Relaxed structures from a DFT study of the reaction B2H6(g) → BH3* + BH3(g) (dissociative adsorption; one BH3 stays on the Ge rest atom) at an adatom and the nearest rest atom (bare Ge and bare Ge) on clean Ge(111)-2×2 with adatoms

They can include metastable forms and reference structures, such as a clean host or a free molecule. Learned potentials proposed many of the starting structures, and made any amorphous part.

A slab (B2Ge99H18), relaxed in r2SCAN+rVV10 with the first 36 atoms held:
119
Lattice="13.8573 0 0 6.9286 12.0007 0 0 0 30" pbc="T T F"
H 0 0 6
H 6.929 0 6
H 3.464 2 6
H 10.393 2 6
H 6.929 4 6
H 13.857 4 6
H 3.464 6 6
H 10.393 6 6
H 6.929 8.001 6
H 13.857 8.001 6
H 10.393 10.001 6
H 17.322 10.001 6
Ge 0 0 7.54
Ge 6.929 0 7.54
Ge 3.464 2 7.54
Ge 10.393 2 7.54
Ge 6.929 4 7.54
Ge 13.857 4 7.54
Ge 3.464 6 7.54
Ge 10.393 6 7.54
Ge 6.929 8.001 7.54
Ge 13.857 8.001 7.54
Ge 10.393 10.001 7.54
Ge 17.322 10.001 7.54
Ge 2.309 0 8.357
Ge 9.238 0 8.357
Ge 5.774 2 8.357
Ge 12.703 2 8.357
Ge 2.309 4 8.357
Ge 9.238 4 8.357
Ge 5.774 6 8.357
Ge 12.703 6 8.357
Ge 9.238 8.001 8.357
Ge 16.167 8.001 8.357
Ge 5.774 10.001 8.357
Ge 12.703 10.001 8.357
Ge 2.305 0.009 10.807
Ge 5.774 2.002 10.76
Ge 12.712 2.001 10.807
Ge 2.305 3.994 10.808
Ge 9.234 4.009 10.807
Ge 5.782 6.002 10.808
Ge 12.704 6.001 10.76
Ge 9.234 7.994 10.808
Ge 16.162 8.009 10.808
Ge 5.774 10 10.76
Ge 12.712 10.002 10.807
Ge 16.162 11.994 10.808
Ge 4.632 0.021 11.595
Ge 8.061 2 11.596
Ge 4.631 3.981 11.597
Ge 11.56 4.02 11.594
Ge 14.991 6.001 11.598
Ge 4.631 8.02 11.597
Ge 11.561 7.981 11.594
Ge 8.061 10.001 11.595
Ge 18.488 11.98 11.595
Ge 1.156 2 11.669
Ge 8.083 6.001 11.669
Ge 15.013 10.001 11.671
Ge 4.662 0.077 14.046
Ge 7.997 2.002 14.048
Ge 4.662 3.927 14.047
Ge 11.591 4.075 14.045
Ge 14.927 6.003 14.049
Ge 11.592 7.929 14.044
Ge 18.518 8.076 14.048
Ge 7.997 10.003 14.045
Ge 18.52 11.926 14.045
Ge 1.155 2.002 14.144
Ge 8.081 6.002 14.144
Ge 15.012 10.003 14.147
Ge 10.394 1.998 14.471
Ge 3.465 5.999 14.478
Ge 10.393 10.001 14.471
Ge 0.004 0.007 15.001
Ge 3.457 2.001 15.003
Ge 6.932 4.008 15.004
Ge 13.861 3.994 15
Ge 10.386 6.002 14.994
Ge 6.932 7.996 15.002
Ge 13.861 8.008 15.006
Ge 17.314 10.002 15.004
Ge 13.861 11.995 15.004
Ge 10.389 2.016 16.862
Ge 17.319 6.02 16.87
Ge 10.388 10.024 16.861
Ge 6.842 0.153 17.507
Ge 3.632 2.013 17.504
Ge 6.838 3.864 17.506
Ge 13.773 4.151 17.502
Ge 10.559 6.015 17.49
Ge 13.766 7.865 17.509
Ge 6.845 8.152 17.503
Ge 17.489 10.011 17.506
Ge 20.697 11.862 17.503
Ge 9.291 0.102 18.025
Ge 12.596 2.006 18.025
Ge 9.286 3.921 18.015
Ge 16.22 4.102 18.026
Ge 5.669 6.008 18.032
Ge 16.215 7.92 18.035
Ge 9.291 8.104 18.016
Ge 12.591 10.008 18.031
Ge 9.287 11.923 18.028
Ge 5.773 2.007 18.764
Ge 12.698 6.002 18.756
Ge 5.775 10.004 18.761
Ge 10.393 2.012 19.455
Ge 17.323 6.006 19.464
Ge 10.385 10.001 19.454
H 8.129 6.269 20.376
H 10.018 5.566 20.71
B 8.777 5.624 21.141
H 10.592 7.39 21.431
H 8.431 4.539 21.485
B 10.264 6.3 21.775
H 9.021 6.35 22.208
H 10.912 5.662 22.54

A slab (B2Ge99H18), relaxed in r2SCAN+rVV10 with the first 36 atoms held:
119
Lattice="13.8573 0 0 6.9286 12.0007 0 0 0 30" pbc="T T F"
H 0 0 6
H 6.929 0 6
H 3.464 2 6
H 10.393 2 6
H 6.929 4 6
H 13.857 4 6
H 3.464 6 6
H 10.393 6 6
H 6.929 8.001 6
H 13.857 8.001 6
H 10.393 10.001 6
H 17.322 10.001 6
Ge 0 0 7.54
Ge 6.929 0 7.54
Ge 3.464 2 7.54
Ge 10.393 2 7.54
Ge 6.929 4 7.54
Ge 13.857 4 7.54
Ge 3.464 6 7.54
Ge 10.393 6 7.54
Ge 6.929 8.001 7.54
Ge 13.857 8.001 7.54
Ge 10.393 10.001 7.54
Ge 17.322 10.001 7.54
Ge 2.309 0 8.357
Ge 9.238 0 8.357
Ge 5.774 2 8.357
Ge 12.703 2 8.357
Ge 2.309 4 8.357
Ge 9.238 4 8.357
Ge 5.774 6 8.357
Ge 12.703 6 8.357
Ge 9.238 8.001 8.357
Ge 16.167 8.001 8.357
Ge 5.774 10.001 8.357
Ge 12.703 10.001 8.357
Ge 2.305 0.009 10.807
Ge 5.773 2.001 10.759
Ge 12.711 2.001 10.808
Ge 2.305 3.994 10.807
Ge 9.233 4.009 10.807
Ge 5.783 6.001 10.808
Ge 12.703 6.001 10.76
Ge 9.234 7.993 10.807
Ge 16.162 8.01 10.807
Ge 5.774 10.001 10.76
Ge 12.712 10.001 10.808
Ge 16.162 11.994 10.808
Ge 4.631 0.02 11.595
Ge 8.06 2 11.595
Ge 4.631 3.981 11.596
Ge 11.559 4.02 11.596
Ge 14.99 6.001 11.595
Ge 4.631 8.02 11.597
Ge 11.56 7.98 11.595
Ge 8.061 10 11.595
Ge 18.488 11.981 11.596
Ge 1.155 2.001 11.669
Ge 8.083 6.001 11.67
Ge 15.013 10.001 11.67
Ge 4.661 0.076 14.046
Ge 7.997 2.003 14.045
Ge 4.662 3.927 14.046
Ge 11.59 4.076 14.046
Ge 14.928 6.004 14.045
Ge 11.592 7.927 14.045
Ge 18.518 8.076 14.048
Ge 7.999 10.002 14.046
Ge 18.519 11.928 14.046
Ge 15.013 2.004 14.144
Ge 8.082 6.003 14.145
Ge 15.012 10.003 14.145
Ge 10.393 2 14.473
Ge 3.466 6 14.476
Ge 10.395 10 14.473
Ge 0.005 0.008 14.998
Ge 3.458 2.001 15.003
Ge 6.933 4.008 15.002
Ge 13.861 3.997 15.001
Ge 10.385 6.001 15.001
Ge 6.932 7.996 15.003
Ge 13.862 8.008 15.002
Ge 17.314 10.001 15.004
Ge 13.861 11.996 15.002
Ge 10.371 2.012 16.863
Ge 17.31 6.012 16.867
Ge 10.382 10.013 16.864
Ge 6.84 0.152 17.505
Ge 3.63 2.009 17.504
Ge 6.836 3.861 17.505
Ge 13.77 4.151 17.501
Ge 10.56 6.009 17.502
Ge 13.766 7.86 17.503
Ge 6.84 8.152 17.506
Ge 17.489 10.008 17.506
Ge 20.693 11.862 17.497
Ge 9.287 0.095 18.03
Ge 12.586 2.007 18.007
Ge 9.284 3.92 18.031
Ge 16.215 4.095 18.028
Ge 5.661 6.005 18.027
Ge 16.213 7.917 18.031
Ge 9.288 8.097 18.027
Ge 12.592 10.006 18.025
Ge 9.287 11.917 18.026
Ge 5.77 2.003 18.765
Ge 12.701 6.003 18.763
Ge 19.632 10.008 18.764
Ge 10.401 2.007 19.457
Ge 17.316 6.001 19.46
Ge 10.39 10.005 19.456
H 14.614 1.481 20.466
H 2.718 1.97 20.791
H 14.054 3.424 20.779
B 1.766 1.48 21.313
B 14.103 2.357 21.306
H 1.818 0.418 21.844
H 13.154 1.875 21.834
H 15.109 2.352 22.153

A slab (B2Ge99H18), relaxed in r2SCAN+rVV10 with the first 36 atoms held:
119
Lattice="13.8573 0 0 6.9286 12.0007 0 0 0 30" pbc="T T F"
H 0 0 6
H 6.929 0 6
H 3.464 2 6
H 10.393 2 6
H 6.929 4 6
H 13.857 4 6
H 3.464 6 6
H 10.393 6 6
H 6.929 8.001 6
H 13.857 8.001 6
H 10.393 10.001 6
H 17.322 10.001 6
Ge 0 0 7.54
Ge 6.929 0 7.54
Ge 3.464 2 7.54
Ge 10.393 2 7.54
Ge 6.929 4 7.54
Ge 13.857 4 7.54
Ge 3.464 6 7.54
Ge 10.393 6 7.54
Ge 6.929 8.001 7.54
Ge 13.857 8.001 7.54
Ge 10.393 10.001 7.54
Ge 17.322 10.001 7.54
Ge 2.309 0 8.357
Ge 9.238 0 8.357
Ge 5.774 2 8.357
Ge 12.703 2 8.357
Ge 2.309 4 8.357
Ge 9.238 4 8.357
Ge 5.774 6 8.357
Ge 12.703 6 8.357
Ge 9.238 8.001 8.357
Ge 16.167 8.001 8.357
Ge 5.774 10.001 8.357
Ge 12.703 10.001 8.357
Ge 2.306 0.008 10.807
Ge 5.775 2 10.76
Ge 12.711 2.001 10.807
Ge 2.306 3.993 10.808
Ge 9.234 4.009 10.808
Ge 5.784 6.002 10.807
Ge 12.703 6 10.76
Ge 9.234 7.993 10.808
Ge 16.163 8.009 10.808
Ge 5.775 10.002 10.76
Ge 12.712 10 10.807
Ge 16.163 11.993 10.808
Ge 4.632 0.019 11.594
Ge 8.062 2 11.597
Ge 4.633 3.981 11.594
Ge 11.56 4.02 11.596
Ge 14.99 6 11.596
Ge 4.632 8.021 11.595
Ge 11.561 7.979 11.595
Ge 8.062 10 11.596
Ge 18.488 11.98 11.596
Ge 1.155 2 11.668
Ge 8.084 6 11.671
Ge 15.013 10.001 11.671
Ge 4.664 0.072 14.044
Ge 7.999 2.002 14.049
Ge 4.665 3.929 14.043
Ge 11.589 4.075 14.047
Ge 14.927 6.002 14.046
Ge 11.592 7.925 14.045
Ge 4.662 8.077 14.046
Ge 7.999 10.002 14.047
Ge 18.519 11.927 14.047
Ge 15.009 2.002 14.142
Ge 8.084 6.002 14.147
Ge 15.012 10.002 14.147
Ge 10.395 1.999 14.478
Ge 3.466 6 14.472
Ge 10.395 9.998 14.472
Ge 0.004 0.007 15.002
Ge 3.457 2 14.988
Ge 6.934 4.007 15.005
Ge 13.861 3.995 15.001
Ge 10.386 6.001 15.005
Ge 6.933 7.995 15.003
Ge 13.862 8.007 15.004
Ge 17.315 10.001 15.005
Ge 13.862 11.996 15.004
Ge 10.389 2.017 16.869
Ge 17.322 6.026 16.862
Ge 10.394 10.008 16.862
Ge 6.843 0.15 17.507
Ge 3.632 2.011 17.484
Ge 6.838 3.863 17.507
Ge 13.773 4.151 17.503
Ge 10.562 6.01 17.508
Ge 13.77 7.86 17.506
Ge 6.846 8.153 17.506
Ge 17.49 10.011 17.507
Ge 20.697 11.863 17.504
Ge 9.292 0.101 18.028
Ge 12.598 2.006 18.032
Ge 9.288 3.918 18.034
Ge 16.221 4.104 18.004
Ge 5.667 6.008 18.03
Ge 16.218 7.919 18.035
Ge 9.293 8.1 18.03
Ge 12.596 10.005 18.03
Ge 9.289 11.916 18.008
Ge 5.765 2.004 18.757
Ge 12.705 6.002 18.764
Ge 5.776 10.007 18.764
Ge 10.397 2.005 19.462
Ge 3.461 5.993 19.456
Ge 10.39 10.018 19.456
H 2.72 1.969 20.527
H 14.838 2.995 20.814
H 1.016 0.92 20.923
B 1.534 1.978 21.094
B 3.153 2.043 21.767
H 3.663 3.103 21.936
H 3.704 1.027 22.043
H 1.961 2.05 22.332

A slab (BGe99H15), relaxed in r2SCAN+rVV10 with the first 36 atoms held:
115
Lattice="13.8573 0 0 6.9286 12.0007 0 0 0 30" pbc="T T F"
H 0 0 6
H 6.929 0 6
H 3.464 2 6
H 10.393 2 6
H 6.929 4 6
H 13.857 4 6
H 3.464 6 6
H 10.393 6 6
H 6.929 8.001 6
H 13.857 8.001 6
H 10.393 10.001 6
H 17.322 10.001 6
Ge 0 0 7.54
Ge 6.929 0 7.54
Ge 3.464 2 7.54
Ge 10.393 2 7.54
Ge 6.929 4 7.54
Ge 13.857 4 7.54
Ge 3.464 6 7.54
Ge 10.393 6 7.54
Ge 6.929 8.001 7.54
Ge 13.857 8.001 7.54
Ge 10.393 10.001 7.54
Ge 17.322 10.001 7.54
Ge 2.309 0 8.357
Ge 9.238 0 8.357
Ge 5.774 2 8.357
Ge 12.703 2 8.357
Ge 2.309 4 8.357
Ge 9.238 4 8.357
Ge 5.774 6 8.357
Ge 12.703 6 8.357
Ge 9.238 8.001 8.357
Ge 16.167 8.001 8.357
Ge 5.774 10.001 8.357
Ge 12.703 10.001 8.357
Ge 2.304 0.008 10.807
Ge 5.774 2 10.759
Ge 12.709 2.001 10.807
Ge 9.235 4.009 10.807
Ge 16.161 3.994 10.808
Ge 5.783 6.002 10.807
Ge 12.703 6 10.761
Ge 9.235 7.995 10.807
Ge 16.164 8.007 10.807
Ge 5.774 10.001 10.761
Ge 12.712 10 10.808
Ge 16.164 11.993 10.808
Ge 4.631 0.019 11.594
Ge 8.062 2 11.594
Ge 4.631 3.98 11.593
Ge 11.56 4.02 11.6
Ge 14.99 6 11.6
Ge 4.631 8.02 11.599
Ge 11.56 7.979 11.599
Ge 8.061 10 11.599
Ge 18.489 11.98 11.599
Ge 15.01 2 11.665
Ge 8.086 6.003 11.665
Ge 15.014 9.998 11.666
Ge 4.658 0.069 14.043
Ge 8.001 2.001 14.042
Ge 4.66 3.929 14.041
Ge 7.997 10.002 14.05
Ge 15.004 2.002 14.137
Ge 11.589 4.074 14.052
Ge 8.087 6.008 14.137
Ge 14.926 6.002 14.051
Ge 11.591 7.925 14.051
Ge 4.661 8.074 14.052
Ge 15.015 9.996 14.138
Ge 18.519 11.926 14.051
Ge 10.393 1.997 14.484
Ge 3.465 5.998 14.484
Ge 10.391 9.996 14.484
Ge 0.005 0.008 15.008
Ge 3.45 1.999 14.98
Ge 6.936 4.013 14.979
Ge 13.861 3.994 15.008
Ge 10.386 6 15.009
Ge 6.932 7.994 15.007
Ge 13.862 8.008 15.009
Ge 17.314 10.001 15.008
Ge 13.863 11.989 14.981
Ge 10.405 2.022 16.875
Ge 17.306 6.033 16.875
Ge 10.384 10.01 16.875
Ge 6.876 0.098 17.472
Ge 3.569 2.011 17.469
Ge 6.871 3.916 17.467
Ge 13.768 4.151 17.513
Ge 10.563 6.016 17.513
Ge 13.772 7.859 17.512
Ge 6.847 8.156 17.509
Ge 17.491 10.007 17.511
Ge 20.692 11.863 17.511
Ge 9.305 0.1 18.034
Ge 12.596 2.006 18.047
Ge 9.3 3.922 18.041
Ge 16.213 4.11 18.035
Ge 5.661 6.018 18.034
Ge 9.291 8.101 18.041
Ge 12.59 9.996 18.039
Ge 9.28 11.911 18.041
Ge 16.216 7.921 18.053
Ge 5.774 2.006 18.534
Ge 12.702 6.006 18.768
Ge 19.631 10.005 18.767
Ge 10.371 2.005 19.477
Ge 3.476 5.986 19.478
Ge 10.399 10.021 19.477
B 5.762 2.039 20.614
H 5.164 1.028 20.908
H 6.94 2.04 20.897
H 5.175 3.072 20.855

A slab (BGe99H15), relaxed in r2SCAN+rVV10 with the first 36 atoms held:
115
Lattice="13.8573 0 0 6.9286 12.0007 0 0 0 30" pbc="T T F"
H 0 0 6
H 6.929 0 6
H 3.464 2 6
H 10.393 2 6
H 6.929 4 6
H 13.857 4 6
H 3.464 6 6
H 10.393 6 6
H 6.929 8.001 6
H 13.857 8.001 6
H 10.393 10.001 6
H 17.322 10.001 6
Ge 0 0 7.54
Ge 6.929 0 7.54
Ge 3.464 2 7.54
Ge 10.393 2 7.54
Ge 6.929 4 7.54
Ge 13.857 4 7.54
Ge 3.464 6 7.54
Ge 10.393 6 7.54
Ge 6.929 8.001 7.54
Ge 13.857 8.001 7.54
Ge 10.393 10.001 7.54
Ge 17.322 10.001 7.54
Ge 2.309 0 8.357
Ge 9.238 0 8.357
Ge 5.774 2 8.357
Ge 12.703 2 8.357
Ge 2.309 4 8.357
Ge 9.238 4 8.357
Ge 5.774 6 8.357
Ge 12.703 6 8.357
Ge 9.238 8.001 8.357
Ge 16.167 8.001 8.357
Ge 5.774 10.001 8.357
Ge 12.703 10.001 8.357
Ge 2.303 0.008 10.807
Ge 5.774 2 10.76
Ge 12.708 2 10.807
Ge 9.234 4.009 10.807
Ge 16.161 3.993 10.807
Ge 5.783 6.002 10.807
Ge 12.703 6 10.761
Ge 9.235 7.995 10.807
Ge 16.163 8.007 10.807
Ge 5.774 10.001 10.761
Ge 12.711 10 10.807
Ge 16.163 11.993 10.807
Ge 4.63 0.019 11.593
Ge 8.062 2 11.593
Ge 4.63 3.981 11.593
Ge 11.559 4.02 11.599
Ge 14.989 6 11.599
Ge 4.631 8.02 11.599
Ge 11.56 7.98 11.599
Ge 8.06 10 11.599
Ge 18.488 11.98 11.599
Ge 15.009 2 11.665
Ge 8.085 6.003 11.665
Ge 15.014 9.998 11.665
Ge 4.658 0.071 14.042
Ge 8.002 2.001 14.043
Ge 4.66 3.93 14.042
Ge 15.003 2.002 14.137
Ge 11.589 4.075 14.051
Ge 8.087 6.009 14.137
Ge 14.926 6.002 14.052
Ge 11.591 7.926 14.051
Ge 18.518 8.076 14.052
Ge 7.997 10.002 14.051
Ge 15.015 9.995 14.137
Ge 18.519 11.926 14.051
Ge 10.395 1.999 14.483
Ge 3.465 6 14.484
Ge 10.393 9.998 14.483
Ge 0.004 0.007 15.008
Ge 3.449 2 14.978
Ge 6.936 4.013 14.979
Ge 13.861 3.994 15.007
Ge 10.385 6.001 15.008
Ge 6.932 7.995 15.008
Ge 13.861 8.008 15.008
Ge 17.313 10.001 15.008
Ge 13.864 11.989 14.98
Ge 10.396 2.015 16.874
Ge 17.306 6.028 16.875
Ge 10.377 10.005 16.874
Ge 6.873 0.095 17.47
Ge 3.566 2.01 17.467
Ge 6.87 3.917 17.468
Ge 13.765 4.15 17.512
Ge 10.561 6.015 17.512
Ge 13.77 7.857 17.512
Ge 6.845 8.155 17.512
Ge 17.489 10.006 17.513
Ge 20.69 11.862 17.512
Ge 9.3 0.097 18.037
Ge 12.591 2.005 18.044
Ge 9.298 3.92 18.041
Ge 16.21 4.109 18.036
Ge 5.659 6.016 18.036
Ge 16.214 7.918 18.05
Ge 9.289 8.099 18.045
Ge 12.586 9.994 18.037
Ge 9.278 11.91 18.04
Ge 5.771 2.005 18.529
Ge 12.701 6.004 18.768
Ge 19.629 10.004 18.768
Ge 10.371 2.003 19.477
Ge 3.473 5.987 19.478
Ge 10.398 10.022 19.477
B 5.757 1.998 20.609
H 5.084 1.025 20.868
H 6.927 1.903 20.902
H 5.245 3.061 20.882

A slab (BGe99H15), relaxed in r2SCAN+rVV10 with the first 36 atoms held:
115
Lattice="13.8573 0 0 6.9286 12.0007 0 0 0 30" pbc="T T F"
H 0 0 6
H 6.929 0 6
H 3.464 2 6
H 10.393 2 6
H 6.929 4 6
H 13.857 4 6
H 3.464 6 6
H 10.393 6 6
H 6.929 8.001 6
H 13.857 8.001 6
H 10.393 10.001 6
H 17.322 10.001 6
Ge 0 0 7.54
Ge 6.929 0 7.54
Ge 3.464 2 7.54
Ge 10.393 2 7.54
Ge 6.929 4 7.54
Ge 13.857 4 7.54
Ge 3.464 6 7.54
Ge 10.393 6 7.54
Ge 6.929 8.001 7.54
Ge 13.857 8.001 7.54
Ge 10.393 10.001 7.54
Ge 17.322 10.001 7.54
Ge 2.309 0 8.357
Ge 9.238 0 8.357
Ge 5.774 2 8.357
Ge 12.703 2 8.357
Ge 2.309 4 8.357
Ge 9.238 4 8.357
Ge 5.774 6 8.357
Ge 12.703 6 8.357
Ge 9.238 8.001 8.357
Ge 16.167 8.001 8.357
Ge 5.774 10.001 8.357
Ge 12.703 10.001 8.357
Ge 2.306 0.008 10.808
Ge 5.776 2.001 10.758
Ge 12.71 2 10.807
Ge 2.305 3.993 10.808
Ge 9.234 4.007 10.806
Ge 5.781 6.002 10.809
Ge 12.701 5.998 10.761
Ge 9.233 7.993 10.808
Ge 16.162 8.009 10.807
Ge 12.711 10.001 10.808
Ge 19.63 10.002 10.758
Ge 16.163 11.995 10.807
Ge 4.631 0.02 11.595
Ge 8.059 2.001 11.595
Ge 4.632 3.979 11.595
Ge 11.558 4.017 11.599
Ge 14.989 6 11.596
Ge 4.631 8.021 11.596
Ge 11.56 7.979 11.595
Ge 8.06 10.001 11.594
Ge 18.491 11.978 11.595
Ge 1.154 1.999 11.668
Ge 8.083 5.999 11.668
Ge 15.013 10.001 11.668
Ge 4.662 0.072 14.046
Ge 8.001 1.999 14.038
Ge 4.661 3.925 14.046
Ge 11.581 4.06 14.049
Ge 14.926 6 14.047
Ge 11.59 7.925 14.047
Ge 18.515 8.075 14.047
Ge 7.997 10.001 14.047
Ge 18.515 11.928 14.037
Ge 1.155 2 14.144
Ge 8.082 6.002 14.144
Ge 15.011 10.001 14.143
Ge 10.388 1.988 14.508
Ge 3.464 5.997 14.478
Ge 10.393 9.997 14.477
Ge 13.857 0.007 14.997
Ge 3.458 1.997 15.002
Ge 6.935 4.003 14.997
Ge 13.857 3.992 14.997
Ge 10.385 5.996 14.997
Ge 6.93 7.994 15
Ge 13.861 8.007 15.003
Ge 17.315 10 15.001
Ge 13.859 11.995 14.997
Ge 10.385 2.01 16.881
Ge 17.317 6.025 16.87
Ge 10.394 10.022 16.869
Ge 6.85 0.151 17.489
Ge 3.636 2.009 17.504
Ge 6.811 3.86 17.502
Ge 13.79 4.163 17.499
Ge 10.562 6.029 17.498
Ge 13.77 7.864 17.507
Ge 6.841 8.154 17.503
Ge 17.487 10.015 17.494
Ge 6.855 11.835 17.502
Ge 12.622 1.998 17.973
Ge 9.268 3.938 17.981
Ge 2.374 4.103 18.031
Ge 5.662 6.012 18.033
Ge 16.216 7.927 18.036
Ge 9.289 8.11 18.029
Ge 12.602 10.01 18.03
Ge 9.296 11.919 18.038
Ge 9.291 0.1 18.08
Ge 5.775 1.991 18.768
Ge 12.701 6.002 18.761
Ge 19.623 9.998 18.77
Ge 10.514 2.223 19.509
Ge 17.319 6.012 19.464
Ge 10.4 10.007 19.463
B 9.461 0.345 20.309
H 8.274 0.327 20.5
H 17.082 11.389 20.527
H 9.858 1.224 21.099

A slab (BGe99H15), relaxed in r2SCAN+rVV10 with the first 36 atoms held:
115
Lattice="13.8573 0 0 6.9286 12.0007 0 0 0 30" pbc="T T F"
H 0 0 6
H 6.929 0 6
H 3.464 2 6
H 10.393 2 6
H 6.929 4 6
H 13.857 4 6
H 3.464 6 6
H 10.393 6 6
H 6.929 8.001 6
H 13.857 8.001 6
H 10.393 10.001 6
H 17.322 10.001 6
Ge 0 0 7.54
Ge 6.929 0 7.54
Ge 3.464 2 7.54
Ge 10.393 2 7.54
Ge 6.929 4 7.54
Ge 13.857 4 7.54
Ge 3.464 6 7.54
Ge 10.393 6 7.54
Ge 6.929 8.001 7.54
Ge 13.857 8.001 7.54
Ge 10.393 10.001 7.54
Ge 17.322 10.001 7.54
Ge 2.309 0 8.357
Ge 9.238 0 8.357
Ge 5.774 2 8.357
Ge 12.703 2 8.357
Ge 2.309 4 8.357
Ge 9.238 4 8.357
Ge 5.774 6 8.357
Ge 12.703 6 8.357
Ge 9.238 8.001 8.357
Ge 16.167 8.001 8.357
Ge 5.774 10.001 8.357
Ge 12.703 10.001 8.357
Ge 2.304 0.008 10.807
Ge 5.774 2.001 10.76
Ge 12.709 2.001 10.807
Ge 9.234 4.01 10.807
Ge 16.161 3.994 10.807
Ge 5.782 6.003 10.807
Ge 12.703 6.001 10.761
Ge 9.235 7.996 10.807
Ge 16.163 8.008 10.807
Ge 5.774 10.002 10.761
Ge 12.712 10 10.808
Ge 16.163 11.994 10.808
Ge 4.63 0.019 11.594
Ge 8.061 2.001 11.593
Ge 4.63 3.982 11.593
Ge 11.559 4.02 11.599
Ge 14.989 6.001 11.599
Ge 4.631 8.021 11.599
Ge 11.56 7.98 11.598
Ge 8.06 10.001 11.598
Ge 18.488 11.981 11.599
Ge 15.009 2.001 11.665
Ge 8.085 6.004 11.665
Ge 15.014 9.998 11.666
Ge 4.658 0.071 14.044
Ge 8.002 2.002 14.043
Ge 4.66 3.93 14.042
Ge 11.591 7.926 14.05
Ge 15.004 2.003 14.138
Ge 11.589 4.075 14.051
Ge 8.086 6.01 14.137
Ge 14.927 6.003 14.051
Ge 18.518 8.076 14.051
Ge 7.997 10.003 14.05
Ge 15.015 9.997 14.139
Ge 18.52 11.926 14.05
Ge 10.396 1.998 14.483
Ge 3.465 6 14.483
Ge 10.392 9.996 14.481
Ge 0.004 0.008 15.007
Ge 3.45 2.001 14.982
Ge 6.936 4.015 14.98
Ge 13.861 3.995 15.008
Ge 10.385 6.001 15.007
Ge 6.932 7.996 15.007
Ge 13.861 8.009 15.008
Ge 17.313 10.001 15.008
Ge 13.863 11.99 14.982
Ge 10.396 2.022 16.873
Ge 17.304 6.032 16.874
Ge 10.379 10.013 16.872
Ge 6.873 0.098 17.473
Ge 3.567 2.014 17.472
Ge 6.869 3.919 17.469
Ge 13.765 4.153 17.512
Ge 10.562 6.017 17.511
Ge 13.769 7.859 17.511
Ge 6.844 8.157 17.511
Ge 17.489 10.009 17.512
Ge 20.689 11.864 17.51
Ge 9.302 0.102 18.037
Ge 12.593 2.008 18.043
Ge 9.297 3.924 18.041
Ge 16.21 4.114 18.037
Ge 5.657 6.019 18.036
Ge 16.213 7.923 18.05
Ge 9.289 8.102 18.039
Ge 12.586 9.996 18.037
Ge 9.277 11.912 18.04
Ge 5.772 2.007 18.533
Ge 12.7 6.006 18.769
Ge 19.629 10.006 18.768
Ge 10.375 2.007 19.474
Ge 3.472 5.993 19.476
Ge 10.395 10.019 19.472
B 5.782 2.044 20.615
H 5.144 1.06 20.919
H 6.963 1.994 20.881
H 5.245 3.1 20.87
